Relaxed crystal structures

TiW3 (P4/mmm), relaxed in r2SCAN:
{"group": "P4/mmm", "cell": {"a": 3.149, "c": 6.387}, "sites": [["Ti", "1a", 0, 0, 0], ["W", "1b", 0, 0, 0.5], ["W", "2h", 0.5, 0.5, 0.2545]]}

Ti2W3Ru3 (P4/mmm), relaxed in r2SCAN:
{"group": "P4/mmm", "cell": {"a": 3.1, "c": 12.439}, "sites": [["Ru", "1a", 0, 0, 0], ["Ti", "2h", 0.5, 0.5, 0.1212], ["Ru", "2g", 0, 0, 0.2438], ["W", "2h", 0.5, 0.5, 0.3739], ["W", "1b", 0, 0, 0.5]]}

WRu (P4/mmm), relaxed in r2SCAN:
{"group": "P4/mmm", "cell": {"a": 3.268, "c": 2.803}, "sites": [["W", "1a", 0, 0, 0], ["Ru", "1d", 0.5, 0.5, 0.5]]}

Ti2WRu4Si (P4/mmm), relaxed in r2SCAN:
{"group": "P4/mmm", "cell": {"a": 4.23, "c": 6.225}, "sites": [["Si", "1a", 0, 0, 0], ["W", "1d", 0.5, 0.5, 0.5], ["Ti", "1b", 0, 0, 0.5], ["Ti", "1c", 0.5, 0.5, 0], ["Ru", "4i", 0, 0.5, 0.2375]]}

TiWRu2 (Fm-3m), no spin, relaxed in r2SCAN:
{"group": "Fm-3m", "cell": {"a": 6.166}, "sites": [["W", "4a", 0, 0, 0], ["Ti", "4b", 0.5, 0.5, 0.5], ["Ru", "8c", 0.25, 0.25, 0.25]]}

Ti2W5Ru (P4/mmm), relaxed in r2SCAN:
{"group": "P4/mmm", "cell": {"a": 3.141, "c": 12.607}, "sites": [["Ru", "1a", 0, 0, 0], ["Ti", "2h", 0.5, 0.5, 0.1195], ["W", "2g", 0, 0, 0.2502], ["W", "2h", 0.5, 0.5, 0.3728], ["W", "1b", 0, 0, 0.5]]}

Ti2VRu4Si (P4/mmm), relaxed in r2SCAN:
{"group": "P4/mmm", "cell": {"a": 4.245, "c": 6.023}, "sites": [["Si", "1a", 0, 0, 0], ["V", "1d", 0.5, 0.5, 0.5], ["Ti", "1b", 0, 0, 0.5], ["Ti", "1c", 0.5, 0.5, 0], ["Ru", "4i", 0, 0.5, 0.2472]]}

Ti2Ru4GeSi (P4/mmm), relaxed in r2SCAN:
{"group": "P4/mmm", "cell": {"a": 4.241, "c": 6.004}, "sites": [["Si", "1a", 0, 0, 0], ["Ge", "1d", 0.5, 0.5, 0.5], ["Ti", "1b", 0, 0, 0.5], ["Ti", "1c", 0.5, 0.5, 0], ["Ru", "4i", 0, 0.5, 0.2463]]}

Ti2Ru4SiB (P4/mmm), relaxed in r2SCAN:
{"group": "P4/mmm", "cell": {"a": 4.156, "c": 5.875}, "sites": [["Si", "1a", 0, 0, 0], ["B", "1d", 0.5, 0.5, 0.5], ["Ti", "1b", 0, 0, 0.5], ["Ti", "1c", 0.5, 0.5, 0], ["Ru", "4i", 0, 0.5, 0.2547]]}

Ti2TaRu4Si (P4/mmm), relaxed in r2SCAN:
{"group": "P4/mmm", "cell": {"a": 4.298, "c": 6.133}, "sites": [["Si", "1a", 0, 0, 0], ["Ta", "1d", 0.5, 0.5, 0.5], ["Ti", "1b", 0, 0, 0.5], ["Ti", "1c", 0.5, 0.5, 0], ["Ru", "4i", 0, 0.5, 0.2412]]}
